Relaxed surfaces of CaSc2O4 (Pnma)

Miller indices refer to the conventional cell with roughly a = 9.5 Å, b = 3.1 Å, c = 11.1 Å. A slab's termination, or an adsorbate's site, needn't be the most stable one. Unless it was free, the lattice is the bulk crystal's, which may come from another functional.

A (100) slab (4 Ca, 16 O and 8 Sc atoms), relaxed in r2SCAN:
28
Lattice="3.1376 0 0 0 11.0948 0 0 0 24.352" pbc="T T F"
Ca 2.353 3.735 7.835
O 0.784 2.093 7.974
O 0.784 5.325 8.472
O 2.353 10.311 9.048
Sc 2.353 1.204 9.125
Sc 2.353 6.688 9.177
O 0.784 7.831 9.622
O 2.353 3.208 10.108
Sc 0.784 9.831 10.22
O 0.784 0.847 10.582
Sc 0.784 4.323 10.759
O 2.353 5.819 10.966
O 2.353 9.162 11.721
Ca 2.353 1.733 12.186
Ca 0.784 7.28 12.166
O 0.784 3.614 12.631
O 0.784 0.271 13.386
Sc 2.353 9.87 13.593
O 2.353 6.395 13.77
Sc 2.353 4.284 14.132
O 0.784 8.755 14.244
O 2.353 2.284 14.73
Sc 0.784 1.14 15.175
Sc 0.784 6.751 15.227
O 0.784 4.764 15.304
O 2.353 10.873 15.88
O 2.353 7.641 16.378
Ca 0.784 9.283 16.517

A (100) slab with F added as an adsorbate (8 Ca, 1 F, 32 O and 16 Sc atoms, net moment 1 μB), relaxed in r2SCAN with the first 34 atoms held:
57
Lattice="6.2752 0 0 0 11.0948 0 0 0 24.352" pbc="T T F"
Ca 2.353 3.735 6.585
Ca 5.491 3.735 6.585
O 0.784 2.093 6.724
O 3.922 2.093 6.724
O 0.784 5.325 7.222
O 3.922 5.325 7.222
O 2.353 10.311 7.798
O 5.491 10.311 7.798
Sc 2.353 1.204 7.875
Sc 5.491 1.204 7.875
Sc 2.353 6.688 7.927
Sc 5.491 6.688 7.927
O 0.784 7.831 8.372
O 3.922 7.831 8.372
O 2.353 3.208 8.858
O 5.491 3.208 8.858
Sc 0.784 9.831 8.97
Sc 3.922 9.831 8.97
O 0.784 0.847 9.332
O 3.922 0.847 9.332
Sc 0.784 4.323 9.509
Sc 3.922 4.323 9.509
O 2.353 5.819 9.716
O 5.491 5.819 9.716
O 2.353 9.162 10.471
O 5.491 9.162 10.471
Ca 2.353 1.733 10.936
Ca 5.491 1.733 10.936
Ca 0.784 7.28 10.916
Ca 3.922 7.28 10.916
O 0.784 3.614 11.381
O 3.922 3.614 11.381
O 0.784 0.271 12.136
O 3.922 0.271 12.136
Sc 2.353 9.874 12.39
Sc 5.491 9.863 12.381
O 2.353 6.413 12.527
O 5.491 6.386 12.493
Sc 5.491 4.238 12.877
Sc 2.353 4.268 12.904
O 0.787 8.722 13.007
O 3.919 8.723 13.007
O 2.353 2.297 13.502
O 5.491 2.273 13.459
Sc 0.788 1.12 13.926
Sc 3.918 1.12 13.926
Sc 0.705 6.758 13.933
Sc 4.001 6.758 13.933
O 0.772 4.776 14.042
O 3.934 4.775 14.041
O 2.353 10.838 14.469
O 5.491 10.869 14.636
O 2.353 7.625 14.993
O 5.49 7.616 15.13
Ca 0.816 9.355 15.48
Ca 3.891 9.355 15.48
F 2.354 9.535 17.02

A (100) slab with F added as an adsorbate (8 Ca, 1 F, 32 O and 16 Sc atoms, net moment 1 μB), relaxed in r2SCAN with the first 34 atoms held:
57
Lattice="6.2752 0 0 0 11.0948 0 0 0 24.352" pbc="T T F"
Ca 2.353 3.735 6.585
Ca 5.491 3.735 6.585
O 0.784 2.093 6.724
O 3.922 2.093 6.724
O 0.784 5.325 7.222
O 3.922 5.325 7.222
O 2.353 10.311 7.798
O 5.491 10.311 7.798
Sc 2.353 1.204 7.875
Sc 5.491 1.204 7.875
Sc 2.353 6.688 7.927
Sc 5.491 6.688 7.927
O 0.784 7.831 8.372
O 3.922 7.831 8.372
O 2.353 3.208 8.858
O 5.491 3.208 8.858
Sc 0.784 9.831 8.97
Sc 3.922 9.831 8.97
O 0.784 0.847 9.332
O 3.922 0.847 9.332
Sc 0.784 4.323 9.509
Sc 3.922 4.323 9.509
O 2.353 5.819 9.716
O 5.491 5.819 9.716
O 2.353 9.162 10.471
O 5.491 9.162 10.471
Ca 2.353 1.733 10.936
Ca 5.491 1.733 10.936
Ca 0.784 7.28 10.916
Ca 3.922 7.28 10.916
O 0.784 3.614 11.381
O 3.922 3.614 11.381
O 0.784 0.271 12.136
O 3.922 0.271 12.136
Sc 2.344 9.892 12.376
Sc 5.5 9.892 12.376
O 2.318 6.352 12.568
O 5.526 6.351 12.568
Sc 2.382 4.235 12.863
Sc 5.461 4.234 12.862
O 3.923 8.651 12.935
O 0.784 8.721 12.985
O 2.33 2.302 13.537
O 5.514 2.302 13.538
Sc 3.922 1.104 13.91
O 0.784 4.814 14.039
O 3.922 4.755 14.04
Sc 3.921 6.758 14.006
Sc 0.786 6.918 14.035
Sc 0.784 1.118 14.113
O 2.437 10.754 14.4
O 5.407 10.754 14.401
O 2.347 7.672 15.154
O 5.497 7.672 15.153
Ca 3.922 9.287 15.258
Ca 0.785 9.496 15.415
F 0.785 0.635 16.133

A (100) slab with F added as an adsorbate (8 Ca, 1 F, 32 O and 16 Sc atoms, net moment 1 μB), relaxed in r2SCAN with the first 34 atoms held:
57
Lattice="6.2752 0 0 0 11.0948 0 0 0 24.352" pbc="T T F"
Ca 2.353 3.735 6.585
Ca 5.491 3.735 6.585
O 0.784 2.093 6.724
O 3.922 2.093 6.724
O 0.784 5.325 7.222
O 3.922 5.325 7.222
O 2.353 10.311 7.798
O 5.491 10.311 7.798
Sc 2.353 1.204 7.875
Sc 5.491 1.204 7.875
Sc 2.353 6.688 7.927
Sc 5.491 6.688 7.927
O 0.784 7.831 8.372
O 3.922 7.831 8.372
O 2.353 3.208 8.858
O 5.491 3.208 8.858
Sc 0.784 9.831 8.97
Sc 3.922 9.831 8.97
O 0.784 0.847 9.332
O 3.922 0.847 9.332
Sc 0.784 4.323 9.509
Sc 3.922 4.323 9.509
O 2.353 5.819 9.716
O 5.491 5.819 9.716
O 2.353 9.162 10.471
O 5.491 9.162 10.471
Ca 2.353 1.733 10.936
Ca 5.491 1.733 10.936
Ca 0.784 7.28 10.916
Ca 3.922 7.28 10.916
O 0.784 3.614 11.381
O 3.922 3.614 11.381
O 0.784 0.271 12.136
O 3.922 0.271 12.136
Sc 2.353 9.879 12.409
Sc 5.491 9.869 12.372
O 2.353 6.39 12.492
O 5.491 6.41 12.521
Sc 2.353 4.248 12.886
Sc 5.491 4.28 12.888
O 0.762 8.728 13.019
O 3.944 8.728 13.02
O 2.353 2.29 13.501
O 5.491 2.287 13.457
Sc 0.778 1.126 13.926
Sc 3.928 1.126 13.926
Sc 0.848 6.767 13.925
Sc 3.859 6.767 13.926
O 0.79 4.783 14.042
O 3.917 4.782 14.042
O 2.353 10.835 14.443
O 5.491 10.875 14.647
O 2.353 7.581 15.067
O 5.489 7.705 15.113
Ca 0.882 9.376 15.506
Ca 3.821 9.378 15.505
F 2.352 9.764 17.059

A (100) slab (8 Ca, 32 O and 16 Sc atoms), relaxed in HSE06+D4 with the first 34 atoms held:
56
Lattice="6.2752 0 0 0 11.0948 0 0 0 24.352" pbc="T T F"
Ca 2.353 3.735 6.585
Ca 5.491 3.735 6.585
O 0.784 2.093 6.724
O 3.922 2.093 6.724
O 0.784 5.325 7.222
O 3.922 5.325 7.222
O 2.353 10.311 7.798
O 5.491 10.311 7.798
Sc 2.353 1.204 7.875
Sc 5.491 1.204 7.875
Sc 2.353 6.688 7.927
Sc 5.491 6.688 7.927
O 0.784 7.831 8.372
O 3.922 7.831 8.372
O 2.353 3.208 8.858
O 5.491 3.208 8.858
Sc 0.784 9.831 8.97
Sc 3.922 9.831 8.97
O 0.784 0.847 9.332
O 3.922 0.847 9.332
Sc 0.784 4.323 9.509
Sc 3.922 4.323 9.509
O 2.353 5.819 9.716
O 5.491 5.819 9.716
O 2.353 9.162 10.471
O 5.491 9.162 10.471
Ca 2.353 1.733 10.936
Ca 5.491 1.733 10.936
Ca 0.784 7.28 10.916
Ca 3.922 7.28 10.916
O 0.784 3.614 11.381
O 3.922 3.614 11.381
O 0.784 0.271 12.136
O 3.922 0.271 12.136
Sc 2.353 9.874 12.328
Sc 5.491 9.874 12.328
O 2.353 6.395 12.503
O 5.491 6.395 12.503
Sc 2.353 4.285 12.868
Sc 5.491 4.285 12.868
O 0.784 8.762 12.965
O 3.922 8.762 12.965
O 2.353 2.286 13.468
O 5.491 2.286 13.468
Sc 0.784 1.148 13.905
Sc 3.922 1.148 13.905
Sc 0.784 6.757 13.943
Sc 3.922 6.757 13.943
O 0.784 4.777 14.022
O 3.922 4.777 14.022
O 2.353 10.882 14.606
O 5.491 10.882 14.606
O 2.353 7.651 15.086
O 5.491 7.651 15.086
Ca 0.784 9.286 15.225
Ca 3.922 9.286 15.225

A (100) slab with F added as an adsorbate (8 Ca, 1 F, 32 O and 16 Sc atoms, net moment 1 μB), relaxed in HSE06+D4 with the first 34 atoms held:
57
Lattice="6.2752 0 0 0 11.0948 0 0 0 24.352" pbc="T T F"
Ca 2.353 3.735 6.585
Ca 5.491 3.735 6.585
O 0.784 2.093 6.724
O 3.922 2.093 6.724
O 0.784 5.325 7.222
O 3.922 5.325 7.222
O 2.353 10.311 7.798
O 5.491 10.311 7.798
Sc 2.353 1.204 7.875
Sc 5.491 1.204 7.875
Sc 2.353 6.688 7.927
Sc 5.491 6.688 7.927
O 0.784 7.831 8.372
O 3.922 7.831 8.372
O 2.353 3.208 8.858
O 5.491 3.208 8.858
Sc 0.784 9.831 8.97
Sc 3.922 9.831 8.97
O 0.784 0.847 9.332
O 3.922 0.847 9.332
Sc 0.784 4.323 9.509
Sc 3.922 4.323 9.509
O 2.353 5.819 9.716
O 5.491 5.819 9.716
O 2.353 9.162 10.471
O 5.491 9.162 10.471
Ca 2.353 1.733 10.936
Ca 5.491 1.733 10.936
Ca 0.784 7.28 10.916
Ca 3.922 7.28 10.916
O 0.784 3.614 11.381
O 3.922 3.614 11.381
O 0.784 0.271 12.136
O 3.922 0.271 12.136
Sc 2.353 9.882 12.377
Sc 5.491 9.863 12.367
O 2.353 6.416 12.525
O 5.491 6.39 12.476
Sc 5.491 4.232 12.861
Sc 2.353 4.283 12.884
O 0.792 8.734 13.003
O 3.914 8.734 13.003
O 5.491 2.275 13.443
O 2.353 2.305 13.485
Sc 0.792 1.133 13.903
Sc 3.914 1.134 13.903
Sc 0.695 6.756 13.889
Sc 4.01 6.756 13.889
O 0.768 4.786 14.01
O 3.939 4.786 14.01
O 2.353 10.854 14.443
O 5.491 10.888 14.622
O 2.353 7.628 14.988
O 5.49 7.621 15.087
Ca 0.804 9.376 15.439
Ca 3.903 9.375 15.439
F 2.354 9.531 16.974
